Relaxed structures from a DFT study of SF6 adsorbed on bare Pt(111)

They can include metastable forms and reference structures, such as a clean host or a free molecule. Learned potentials proposed many of the starting structures, and made any amorphous part.

A slab (F6Pt64S), relaxed in r2SCAN+rVV10 with the first 32 atoms held:
71
Lattice="11.1024 0 0 -5.5512 9.615 0 0 0 28" pbc="T T F"
Pt 0 1.603 5
Pt 2.776 1.603 5
Pt 5.551 1.603 5
Pt 8.327 1.603 5
Pt -1.388 4.006 5
Pt 1.388 4.006 5
Pt 4.163 4.006 5
Pt 6.939 4.006 5
Pt -2.776 6.41 5
Pt 0 6.41 5
Pt 2.776 6.41 5
Pt 5.551 6.41 5
Pt -4.163 8.814 5
Pt -1.388 8.814 5
Pt 1.388 8.814 5
Pt 4.163 8.814 5
Pt 1.388 0.801 7.266
Pt 4.163 0.801 7.266
Pt 6.939 0.801 7.266
Pt 9.715 0.801 7.266
Pt 0 3.205 7.266
Pt 2.776 3.205 7.266
Pt 5.551 3.205 7.266
Pt 8.327 3.205 7.266
Pt -1.388 5.609 7.266
Pt 1.388 5.609 7.266
Pt 4.163 5.609 7.266
Pt 6.939 5.609 7.266
Pt -2.776 8.012 7.266
Pt 0 8.012 7.266
Pt 2.776 8.012 7.266
Pt 5.551 8.012 7.266
Pt 0 0 9.51
Pt 2.774 0.001 9.508
Pt 5.551 0.001 9.507
Pt 8.329 0.001 9.508
Pt -1.388 2.404 9.51
Pt 1.388 2.404 9.51
Pt 4.163 2.404 9.51
Pt 6.94 2.404 9.51
Pt -2.776 4.807 9.51
Pt 0 4.806 9.508
Pt 2.776 4.807 9.51
Pt 5.551 4.808 9.51
Pt -4.164 7.211 9.51
Pt -1.389 7.211 9.507
Pt 1.389 7.211 9.507
Pt 4.164 7.211 9.51
Pt 0 1.603 11.79
Pt 2.775 1.603 11.791
Pt 5.551 1.604 11.79
Pt 8.327 1.604 11.791
Pt -1.388 4.006 11.791
Pt 1.388 4.006 11.791
Pt 4.164 4.007 11.791
Pt 6.939 4.007 11.791
Pt -2.777 6.409 11.79
Pt 0.001 6.408 11.783
Pt 2.777 6.41 11.79
Pt 5.551 6.41 11.791
Pt -4.164 8.814 11.791
Pt -1.39 8.814 11.781
Pt 1.389 8.815 11.782
Pt 4.164 8.814 11.791
F -0.64 6.95 14.911
F 1.237 8.154 14.918
F -0.744 9.177 14.905
S -0.054 8.095 15.824
F 0.636 7.016 16.735
F -1.342 8.037 16.722
F 0.532 9.24 16.729

A slab (F6Pt64S), relaxed in r2SCAN+rVV10 with the first 32 atoms held:
71
Lattice="11.1024 0 0 -5.5512 9.615 0 0 0 28" pbc="T T F"
Pt 0 1.603 5
Pt 2.776 1.603 5
Pt 5.551 1.603 5
Pt 8.327 1.603 5
Pt -1.388 4.006 5
Pt 1.388 4.006 5
Pt 4.163 4.006 5
Pt 6.939 4.006 5
Pt -2.776 6.41 5
Pt 0 6.41 5
Pt 2.776 6.41 5
Pt 5.551 6.41 5
Pt -4.163 8.814 5
Pt -1.388 8.814 5
Pt 1.388 8.814 5
Pt 4.163 8.814 5
Pt 1.388 0.801 7.266
Pt 4.163 0.801 7.266
Pt 6.939 0.801 7.266
Pt 9.715 0.801 7.266
Pt 0 3.205 7.266
Pt 2.776 3.205 7.266
Pt 5.551 3.205 7.266
Pt 8.327 3.205 7.266
Pt -1.388 5.609 7.266
Pt 1.388 5.609 7.266
Pt 4.163 5.609 7.266
Pt 6.939 5.609 7.266
Pt -2.776 8.012 7.266
Pt 0 8.012 7.266
Pt 2.776 8.012 7.266
Pt 5.551 8.012 7.266
Pt 0 -0.001 9.51
Pt 2.776 0 9.51
Pt 5.551 0 9.51
Pt 8.327 0 9.51
Pt -1.388 2.402 9.509
Pt 1.388 2.402 9.508
Pt 4.164 2.403 9.51
Pt 6.939 2.404 9.51
Pt -2.776 4.808 9.509
Pt 0 4.807 9.506
Pt 2.777 4.808 9.508
Pt 5.552 4.808 9.51
Pt -4.164 7.212 9.51
Pt -1.389 7.212 9.508
Pt 1.389 7.212 9.508
Pt 4.165 7.212 9.51
Pt 0 1.602 11.791
Pt 2.777 1.602 11.791
Pt 5.552 1.602 11.791
Pt 8.327 1.601 11.791
Pt -1.389 4.004 11.786
Pt 1.389 4.005 11.782
Pt 4.165 4.006 11.791
Pt 6.939 4.006 11.791
Pt -2.776 6.41 11.791
Pt -0.001 6.412 11.781
Pt 2.777 6.41 11.789
Pt 5.552 6.41 11.791
Pt -4.163 8.814 11.791
Pt -1.388 8.814 11.791
Pt 1.388 8.814 11.791
Pt 4.164 8.813 11.791
F 1.263 4.18 14.922
F -0.802 5.02 14.929
F 0.957 6.388 14.912
S 0.477 5.201 15.834
F -0.001 4.015 16.747
F 1.756 5.382 16.73
F -0.306 6.221 16.738

A slab (F6Pt64S), relaxed in r2SCAN+rVV10 with the first 32 atoms held:
71
Lattice="11.1024 0 0 -5.5512 9.615 0 0 0 28" pbc="T T F"
Pt 0 1.603 5
Pt 2.776 1.603 5
Pt 5.551 1.603 5
Pt 8.327 1.603 5
Pt -1.388 4.006 5
Pt 1.388 4.006 5
Pt 4.163 4.006 5
Pt 6.939 4.006 5
Pt -2.776 6.41 5
Pt 0 6.41 5
Pt 2.776 6.41 5
Pt 5.551 6.41 5
Pt -4.163 8.814 5
Pt -1.388 8.814 5
Pt 1.388 8.814 5
Pt 4.163 8.814 5
Pt 1.388 0.801 7.266
Pt 4.163 0.801 7.266
Pt 6.939 0.801 7.266
Pt 9.715 0.801 7.266
Pt 0 3.205 7.266
Pt 2.776 3.205 7.266
Pt 5.551 3.205 7.266
Pt 8.327 3.205 7.266
Pt -1.388 5.609 7.266
Pt 1.388 5.609 7.266
Pt 4.163 5.609 7.266
Pt 6.939 5.609 7.266
Pt -2.776 8.012 7.266
Pt 0 8.012 7.266
Pt 2.776 8.012 7.266
Pt 5.551 8.012 7.266
Pt 2.776 0 9.51
Pt 5.551 0 9.51
Pt 8.327 0 9.51
Pt 1.389 2.404 9.506
Pt 4.164 2.404 9.51
Pt 6.938 2.404 9.51
Pt 9.713 2.404 9.507
Pt -2.777 4.809 9.509
Pt 0 4.809 9.508
Pt 2.777 4.809 9.509
Pt 5.551 4.808 9.51
Pt -4.164 7.211 9.51
Pt -1.388 7.212 9.51
Pt 1.388 7.212 9.51
Pt 4.163 7.211 9.51
Pt 5.551 9.612 9.507
Pt -0.001 1.602 11.778
Pt 2.776 1.603 11.79
Pt 5.551 1.603 11.791
Pt 8.325 1.603 11.79
Pt -1.389 4.009 11.785
Pt 1.388 4.008 11.784
Pt 4.163 4.006 11.791
Pt 6.938 4.007 11.791
Pt -2.776 6.411 11.791
Pt 0 6.412 11.791
Pt 2.776 6.411 11.791
Pt 5.551 6.411 11.791
Pt -4.163 8.814 11.79
Pt -1.388 8.815 11.791
Pt 1.388 8.815 11.791
Pt 4.163 8.814 11.791
F 0.321 1.397 14.889
F -0.987 3.201 14.932
F 1.23 3.432 14.93
S 0.191 2.658 15.829
F -0.847 1.883 16.721
F 1.368 2.114 16.719
F 0.061 3.916 16.762

A slab (F6Pt64S), relaxed in rev-vdW-DF2 with the first 32 atoms held:
71
Lattice="11.1835 0 0 -5.5917 9.6852 0 0 0 28.2044" pbc="T T F"
Pt 0 1.615 5.037
Pt 2.796 1.615 5.037
Pt 5.591 1.615 5.037
Pt 8.388 1.615 5.037
Pt -1.398 4.035 5.037
Pt 1.398 4.035 5.037
Pt 4.193 4.035 5.037
Pt 6.99 4.035 5.037
Pt -2.796 6.457 5.037
Pt 0 6.457 5.037
Pt 2.796 6.457 5.037
Pt 5.592 6.457 5.037
Pt -4.193 8.878 5.037
Pt -1.398 8.878 5.037
Pt 1.398 8.878 5.037
Pt 4.193 8.878 5.037
Pt 1.398 0.807 7.319
Pt 4.193 0.807 7.319
Pt 6.99 0.807 7.319
Pt 9.786 0.807 7.319
Pt 0 3.228 7.319
Pt 2.796 3.228 7.319
Pt 5.592 3.228 7.319
Pt 8.388 3.228 7.319
Pt -1.398 5.65 7.319
Pt 1.398 5.65 7.319
Pt 4.193 5.65 7.319
Pt 6.99 5.65 7.319
Pt -2.796 8.07 7.319
Pt 0 8.07 7.319
Pt 2.796 8.07 7.319
Pt 5.592 8.07 7.319
Pt 0 0 9.579
Pt 2.794 0 9.578
Pt 5.592 0 9.577
Pt 8.389 0 9.578
Pt -1.398 2.421 9.579
Pt 1.398 2.421 9.579
Pt 4.194 2.421 9.579
Pt 6.99 2.421 9.579
Pt -2.796 4.842 9.579
Pt 0 4.84 9.577
Pt 2.796 4.842 9.579
Pt 5.592 4.842 9.579
Pt -4.194 7.264 9.579
Pt -1.399 7.263 9.576
Pt 1.399 7.263 9.576
Pt 4.194 7.264 9.579
Pt 0 1.614 11.873
Pt 2.796 1.614 11.873
Pt 5.592 1.614 11.873
Pt 8.388 1.614 11.873
Pt -1.398 4.035 11.873
Pt 1.398 4.035 11.873
Pt 4.194 4.035 11.874
Pt 6.989 4.035 11.873
Pt -2.797 6.456 11.873
Pt 0 6.455 11.865
Pt 2.796 6.456 11.873
Pt 5.592 6.456 11.874
Pt -4.194 8.877 11.874
Pt -1.399 8.878 11.867
Pt 1.399 8.879 11.868
Pt 4.194 8.877 11.874
F -0.563 6.651 15.158
F 1.176 8.087 15.188
F -0.937 8.875 15.197
S -0.11 7.855 16.104
F 0.717 6.835 17.004
F -1.395 7.622 17.014
F 0.343 9.057 17.044

A slab (F6Pt64S), relaxed in vdW-DF2 with the first 32 atoms held:
71
Lattice="11.6431 0 0 -5.8215 10.0832 0 0 0 29.3636" pbc="T T F"
Pt 0 1.681 5.243
Pt 2.911 1.681 5.243
Pt 5.821 1.681 5.243
Pt 8.732 1.681 5.243
Pt -1.456 4.201 5.243
Pt 1.456 4.201 5.243
Pt 4.366 4.201 5.243
Pt 7.277 4.201 5.243
Pt -2.911 6.722 5.243
Pt 0 6.722 5.243
Pt 2.911 6.722 5.243
Pt 5.821 6.722 5.243
Pt -4.366 9.243 5.243
Pt -1.456 9.243 5.243
Pt 1.456 9.243 5.243
Pt 4.366 9.243 5.243
Pt 1.456 0.84 7.62
Pt 4.366 0.84 7.62
Pt 7.277 0.84 7.62
Pt 10.188 0.84 7.62
Pt 0 3.361 7.62
Pt 2.911 3.361 7.62
Pt 5.821 3.361 7.62
Pt 8.732 3.361 7.62
Pt -1.456 5.882 7.62
Pt 1.456 5.882 7.62
Pt 4.366 5.882 7.62
Pt 7.277 5.882 7.62
Pt -2.911 8.402 7.62
Pt 0 8.402 7.62
Pt 2.911 8.402 7.62
Pt 5.821 8.402 7.62
Pt 0 0.001 9.972
Pt 2.908 0.002 9.97
Pt 5.822 0.002 9.968
Pt 8.735 0.002 9.969
Pt -1.455 2.521 9.972
Pt 1.455 2.521 9.972
Pt 4.366 2.522 9.972
Pt 7.277 2.522 9.971
Pt -2.911 5.041 9.972
Pt 0 5.04 9.97
Pt 2.911 5.041 9.972
Pt 5.821 5.042 9.972
Pt -4.367 7.563 9.972
Pt -1.456 7.562 9.969
Pt 1.456 7.562 9.969
Pt 4.367 7.563 9.972
Pt 0 1.682 12.372
Pt 2.91 1.683 12.372
Pt 5.822 1.684 12.37
Pt 8.733 1.683 12.372
Pt -1.456 4.202 12.372
Pt 1.456 4.202 12.372
Pt 4.367 4.203 12.372
Pt 7.277 4.203 12.372
Pt -2.912 6.722 12.371
Pt 0 6.719 12.361
Pt 2.912 6.722 12.371
Pt 5.822 6.723 12.372
Pt -4.368 9.244 12.372
Pt -1.459 9.246 12.358
Pt 1.459 9.246 12.358
Pt 4.368 9.244 12.372
F -1.131 9.205 15.642
F 1.17 9.175 15.639
F -0.007 7.198 15.666
S 0.012 8.538 16.593
F -1.144 7.901 17.537
F 1.153 7.871 17.534
F 0.031 9.876 17.51
